Relaxed structures: Fm-3m HgF2(100) on Cmc21 Ca3Ti2O7(100)

2 cells of HgF2(100) on 1 of Ca3Ti2O7(100), with [010] along [010]; the film is strained by −1.9% and −2.5% in the plane and +2.3% along its normal. The learned potential PET-MAD placed the film on the substrate, for up to three pairs of terminations. DFT then relaxed up to 6 Å on each side of the interface, with the rest of the substrate held and the rest of the film rigid, and the same atoms of each slab alone.

The interface (12 Ca, 32 F, 16 Hg, 28 O and 8 Ti atoms), relaxed in r2SCAN+rVV10:
96
Lattice="5.3996 0 0 0 5.4357 0 0 0 53.76" pbc="T T F"
O 3.705 0.065 6.577
O 1.698 2.784 6.577
Ca 1.457 0.459 6.788
Ca 3.951 3.181 6.789
O 5.151 1.801 8.2
O 0.252 4.52 8.201
Ti 4.054 0.261 8.433
Ti 1.35 2.978 8.431
O 2.455 1.294 8.733
O 2.946 4.013 8.734
Ca 1.363 0.009 10.396
O 4.432 0.291 10.38
Ca 4.04 2.73 10.396
O 0.969 3.008 10.381
O 2.491 1.343 12.005
O 2.909 4.061 12.005
Ti 4.052 0.228 12.3
Ti 1.348 2.946 12.3
O 5.189 1.768 12.537
O 0.211 4.486 12.537
Ca 1.393 0.407 14.011
Ca 4.006 3.125 14.011
O 3.713 0.103 14.206
O 1.687 2.821 14.206
O 1.013 0.103 16.239
O 4.387 2.821 16.239
Ca 4.093 0.407 16.433
Ca 1.306 3.125 16.433
O 2.489 1.768 17.907
O 2.911 4.486 17.907
Ti 1.352 0.228 18.145
Ti 4.048 2.946 18.145
O 5.191 1.343 18.44
O 0.209 4.061 18.44
Ca 4.075 0.007 20.068
O 1.736 0.284 20.069
Ca 1.324 2.725 20.068
O 3.663 3.002 20.069
O 5.208 1.357 21.687
O 0.191 4.075 21.687
Ti 1.358 0.241 21.992
Ti 4.041 2.959 21.992
O 2.491 1.765 22.213
O 2.908 4.483 22.214
Ca 4.111 0.421 23.659
Ca 1.287 3.139 23.659
O 1.01 0.073 23.897
O 4.388 2.791 23.897
F 1.736 2.587 25.634
F 3.662 5.305 25.634
Hg 1.349 0.169 26.172
Hg 4.047 2.887 26.173
F 5.251 1.534 27.502
F 0.139 4.259 27.502
F 2.568 1.241 27.76
F 2.839 3.97 27.759
Hg 4.056 0.059 29.033
Hg 1.346 2.778 29.025
F 0.026 1.412 30.392
F 5.376 4.122 30.392
F 2.724 1.445 30.498
F 2.67 4.163 30.498
Hg 1.347 0.072 31.849
Hg 4.047 2.789 31.849
F 2.697 1.431 33.266
F 5.397 1.431 33.266
F 2.697 4.148 33.266
F 5.397 4.148 33.266
Hg 4.047 0.072 34.683
Hg 1.347 2.789 34.683
F 2.697 1.431 36.1
F 5.397 1.431 36.1
F 2.697 4.148 36.1
F 5.397 4.148 36.1
Hg 1.347 0.072 37.518
Hg 4.047 2.789 37.518
F 2.697 1.431 38.935
F 5.397 1.431 38.935
F 2.697 4.148 38.935
F 5.397 4.148 38.935
Hg 4.047 0.072 40.352
Hg 1.347 2.789 40.352
F 2.697 1.431 41.769
F 5.397 1.431 41.769
F 2.697 4.148 41.769
F 5.397 4.148 41.769
Hg 1.345 0.066 43.19
Hg 4.045 2.784 43.19
F 2.692 1.43 44.481
F 5.392 4.148 44.481
F 0 1.429 44.731
F 2.7 4.146 44.731
Hg 4.079 0.046 46.057
Hg 1.379 2.764 46.057
F 2.749 1.411 47.134
F 0.049 4.129 47.134

The strained slab of Fm-3m HgF2(100) alone (32 F and 16 Hg atoms), relaxed in r2SCAN+rVV10:
48
Lattice="5.3996 0 0 0 5.4357 0 0 0 35.84" pbc="T T F"
F 0.155 1.241 6.911
F 2.857 3.959 6.914
Hg 4.166 2.636 7.986
Hg 1.465 5.358 7.985
F 2.69 1.411 9.316
F 5.393 4.128 9.311
F 5.385 1.418 9.552
F 2.682 4.139 9.552
Hg 4.059 0.044 10.848
Hg 1.36 2.766 10.853
F 2.699 1.405 12.222
F 0 4.123 12.221
F 0.002 1.405 12.306
F 2.702 4.123 12.299
Hg 1.344 0.051 13.672
Hg 4.044 2.769 13.672
F 2.694 1.41 15.089
F 5.394 1.41 15.089
F 2.694 4.128 15.089
F 5.394 4.128 15.089
Hg 4.044 0.051 16.506
Hg 1.344 2.769 16.506
F 2.694 1.41 17.923
F 5.394 1.41 17.923
F 2.694 4.128 17.923
F 5.394 4.128 17.923
Hg 1.344 0.051 19.34
Hg 4.044 2.769 19.34
F 2.694 1.41 20.758
F 5.394 1.41 20.758
F 2.694 4.128 20.758
F 5.394 4.128 20.758
Hg 4.044 0.051 22.175
Hg 1.344 2.769 22.175
F 2.694 1.41 23.592
F 5.394 1.41 23.592
F 2.694 4.128 23.592
F 5.394 4.128 23.592
Hg 1.341 0.045 25.013
Hg 4.041 2.763 25.013
F 2.688 1.409 26.304
F 5.388 4.127 26.304
F 5.396 1.408 26.553
F 2.696 4.126 26.553
Hg 4.075 0.026 27.88
Hg 1.375 2.744 27.88
F 2.746 1.391 28.957
F 0.046 4.108 28.957
